Relaxed surfaces of PbSnTe2 (R-3m)

Miller indices refer to the conventional cell with roughly a = 4.6 Å, c = 22.4 Å. A slab's termination, or an adsorbate's site, needn't be the most stable one. Unless it was free, the lattice is the bulk crystal's, which may come from another functional.

A (0001) slab (4 Pb, 4 Sn and 8 Te atoms), relaxed in r2SCAN+rVV10:
16
Lattice="4.5342 0 0 0 7.8535 0 0 0 29.2321" pbc="T T F"
Sn 0 0.088 7.571
Te 0 2.658 8.933
Te 2.267 6.566 8.95
Pb 2.267 1.444 10.694
Pb 0 5.194 11.095
Te 0 0.02 12.802
Te 2.267 3.934 12.829
Sn 2.267 6.64 14.477
Sn 0 2.522 14.755
Te 2.267 1.289 16.43
Te 0 5.228 16.403
Pb 2.267 3.968 18.137
Pb 0 7.719 18.538
Te 0 2.596 20.283
Te 2.267 6.505 20.3
Sn 2.267 1.221 21.661

A (10-17) slab (12 Pb, 12 Sn and 24 Te atoms), relaxed in r2SCAN+rVV10:
48
Lattice="9.0684 0 0 -2.2671 11.7813 0 0 0 29.2308" pbc="T T F"
Pb 6.8 11.604 7.543
Te -0.021 9.678 7.924
Te 4.541 9.676 7.919
Sn 6.791 7.733 8.539
Sn 2.286 7.346 8.69
Te 0.014 5.289 8.983
Te 4.516 5.3 9.001
Pb 6.808 3.173 9.829
Pb 2.264 3.257 9.758
Te 4.529 0.835 10.293
Te -0.004 0.859 10.404
Sn 0.06 10.501 10.827
Sn 4.465 10.537 10.815
Te 2.268 8.317 11.468
Te 6.797 8.323 11.465
Pb -0.052 6.074 12.049
Pb 4.584 6.052 12.085
Te 6.809 3.844 12.767
Te 2.258 3.851 12.759
Sn 4.521 1.646 13.167
Sn 0.011 1.612 13.467
Te 0.006 11.368 14.001
Te 4.527 11.377 13.992
Pb 6.791 9.216 14.541
Pb 2.277 9.107 14.69
Te 4.541 6.946 15.239
Te -0.006 6.955 15.23
Sn 2.256 4.93 15.764
Sn 6.815 4.896 16.063
Te 0.009 2.691 16.472
Te 4.527 2.698 16.464
Pb 6.751 0.49 17.145
Pb 2.319 0.467 17.181
Te 2.271 10 17.766
Te 6.8 10.006 17.763
Sn -0.06 7.822 18.404
Sn 4.603 7.786 18.416
Te 2.271 5.683 18.827
Te 6.806 5.706 18.938
Pb 4.528 3.369 19.401
Pb 0.003 3.285 19.473
Te 6.819 1.242 20.23
Te 2.253 1.253 20.247
Sn 6.783 10.977 20.54
Sn 2.277 10.591 20.692
Te 0.021 8.645 21.306
Te 4.528 8.647 21.312
Pb 2.269 6.719 21.688

A (10-11) slab (8 Pb, 8 Sn and 16 Te atoms), relaxed in r2SCAN+rVV10:
32
Lattice="7.8551 0 0 2.6173 8.6825 0 0 0 29.8873" pbc="T T F"
Pb 2.739 8.651 7.536
Te 2.58 1.568 8.17
Te 3.889 5.958 8.208
Sn 6.243 7.584 9.143
Sn 5.238 3.214 9.382
Te 6.483 0.438 10.15
Te 7.781 4.751 10.078
Pb 1.283 2.054 10.949
Pb 2.584 6.288 11.059
Te 4.008 3.532 12.027
Te 5.311 7.877 11.99
Sn 6.632 5.155 12.86
Sn 5.276 0.73 13.144
Te 7.821 2.383 14.009
Te 9.118 6.717 14.013
Pb 3.9 8.289 14.861
Pb 2.643 3.946 15.027
Te 3.96 1.169 15.879
Te 5.281 5.518 15.874
Sn 6.505 2.822 16.744
Sn 7.766 7.08 17.027
Te 7.773 0.021 17.86
Te 9.088 4.358 17.898
Pb 3.959 5.947 18.828
Pb 2.643 1.498 18.939
Te 5.298 3.114 19.737
Te 6.617 7.484 19.809
Sn 6.543 0.339 20.505
Sn 8.155 4.65 20.745
Te 1.345 1.985 21.718
Te 2.655 6.277 21.68
Pb 3.804 3.584 22.351

A (10-14) slab (7 Pb, 7 Sn and 14 Te atoms), relaxed in r2SCAN+rVV10 with the first 6 atoms held:
28
Lattice="4.5342 0 0 0 9.0698 0 0 0 33.7273" pbc="T T F"
Te 0 4.487 13.692
Te 2.267 2.316 16.829
Pb 0 0 16.864
Sn 0 4.535 16.864
Te 2.267 6.754 16.898
Te 0 4.583 20.036
Te 0 4.602 7.224
Te 0 9.046 7.289
Pb 2.267 2.277 7.407
Sn 2.267 6.797 7.412
Sn 0 0.01 10.301
Pb 0 4.533 10.338
Te 2.267 6.857 10.386
Te 2.267 2.228 10.466
Te 0 0.047 13.627
Sn 2.267 2.26 13.705
Pb 2.267 6.805 13.699
Pb 2.267 2.265 20.028
Sn 2.267 6.81 20.023
Te 0 9.022 20.1
Te 2.267 2.213 23.341
Te 2.267 6.842 23.261
Pb 0 4.536 23.389
Sn 0 9.06 23.426
Sn 2.267 2.272 26.315
Pb 2.267 6.793 26.32
Te 0 0.024 26.438
Te 0 4.468 26.503
